Relaxed crystal structures

LiPd2Bi (Fm-3m), relaxed in r2SCAN:
{"group": "Fm-3m", "cell": {"a": 6.498}, "sites": [["Li", "4a", 0, 0, 0], ["Pd", "8c", 0.25, 0.25, 0.25], ["Bi", "4b", 0.5, 0.5, 0.5]]}

Li2PdSb (Fm-3m), relaxed in r2SCAN:
{"group": "Fm-3m", "cell": {"a": 6.287}, "sites": [["Pd", "4a", 0, 0, 0], ["Li", "8c", 0.25, 0.25, 0.25], ["Sb", "4b", 0.5, 0.5, 0.5]]}

Ba2PdAu (Fm-3m), relaxed in r2SCAN:
{"group": "Fm-3m", "cell": {"a": 7.851}, "sites": [["Pd", "4a", 0, 0, 0], ["Ba", "8c", 0.25, 0.25, 0.25], ["Au", "4b", 0.5, 0.5, 0.5]]}

Ba2PdBi (Fm-3m), relaxed in r2SCAN:
{"group": "Fm-3m", "cell": {"a": 8.245}, "sites": [["Pd", "4a", 0, 0, 0], ["Ba", "8c", 0.25, 0.25, 0.25], ["Bi", "4b", 0.5, 0.5, 0.5]]}

Ba2PdAg (Fm-3m), relaxed in r2SCAN:
{"group": "Fm-3m", "cell": {"a": 7.921}, "sites": [["Pd", "4a", 0, 0, 0], ["Ba", "8c", 0.25, 0.25, 0.25], ["Ag", "4b", 0.5, 0.5, 0.5]]}

Sr2PdAu (Fm-3m), relaxed in r2SCAN:
{"group": "Fm-3m", "cell": {"a": 7.518}, "sites": [["Pd", "4a", 0, 0, 0], ["Sr", "8c", 0.25, 0.25, 0.25], ["Au", "4b", 0.5, 0.5, 0.5]]}

Ra2PdAu (Fm-3m), relaxed in r2SCAN:
{"group": "Fm-3m", "cell": {"a": 8.076}, "sites": [["Pd", "4a", 0, 0, 0], ["Ra", "8c", 0.25, 0.25, 0.25], ["Au", "4b", 0.5, 0.5, 0.5]]}

Ra2PdAu (P21/m), no spin, relaxed in r2SCAN:
{"group": "P2_1/m", "cell": {"a": 9.172, "b": 4.833, "c": 6.674, "beta": 110.2}, "sites": [["Ra", "2e", 0.0644, 0.25, 0.2734], ["Ra", "2e", 0.5722, 0.25, 0.2721], ["Pd", "2e", 0.2167, 0.25, 0.8649], ["Au", "2e", 0.7137, 0.25, 0.8543]]}

Y2PdAg (Fm-3m), relaxed in r2SCAN:
{"group": "Fm-3m", "cell": {"a": 7.119}, "sites": [["Pd", "4a", 0, 0, 0], ["Y", "8c", 0.25, 0.25, 0.25], ["Ag", "4b", 0.5, 0.5, 0.5]]}

LiYPd2 (Fm-3m), relaxed in r2SCAN:
{"group": "Fm-3m", "cell": {"a": 6.613}, "sites": [["Y", "4a", 0, 0, 0], ["Pd", "8c", 0.25, 0.25, 0.25], ["Li", "4b", 0.5, 0.5, 0.5]]}

Y2RuPd (Fm-3m), relaxed in r2SCAN:
{"group": "Fm-3m", "cell": {"a": 6.881}, "sites": [["Pd", "4a", 0, 0, 0], ["Y", "8c", 0.25, 0.25, 0.25], ["Ru", "4b", 0.5, 0.5, 0.5]]}

Lu2PdAg (Fm-3m), relaxed in PBEsol:
{"group": "Fm-3m", "cell": {"a": 6.889}, "sites": [["Pd", "4a", 0, 0, 0], ["Lu", "8c", 0.25, 0.25, 0.25], ["Ag", "4b", 0.5, 0.5, 0.5]]}

Y2PdZn (Fm-3m), relaxed in PBEsol:
{"group": "Fm-3m", "cell": {"a": 6.984}, "sites": [["Pd", "4a", 0, 0, 0], ["Y", "8c", 0.25, 0.25, 0.25], ["Zn", "4b", 0.5, 0.5, 0.5]]}
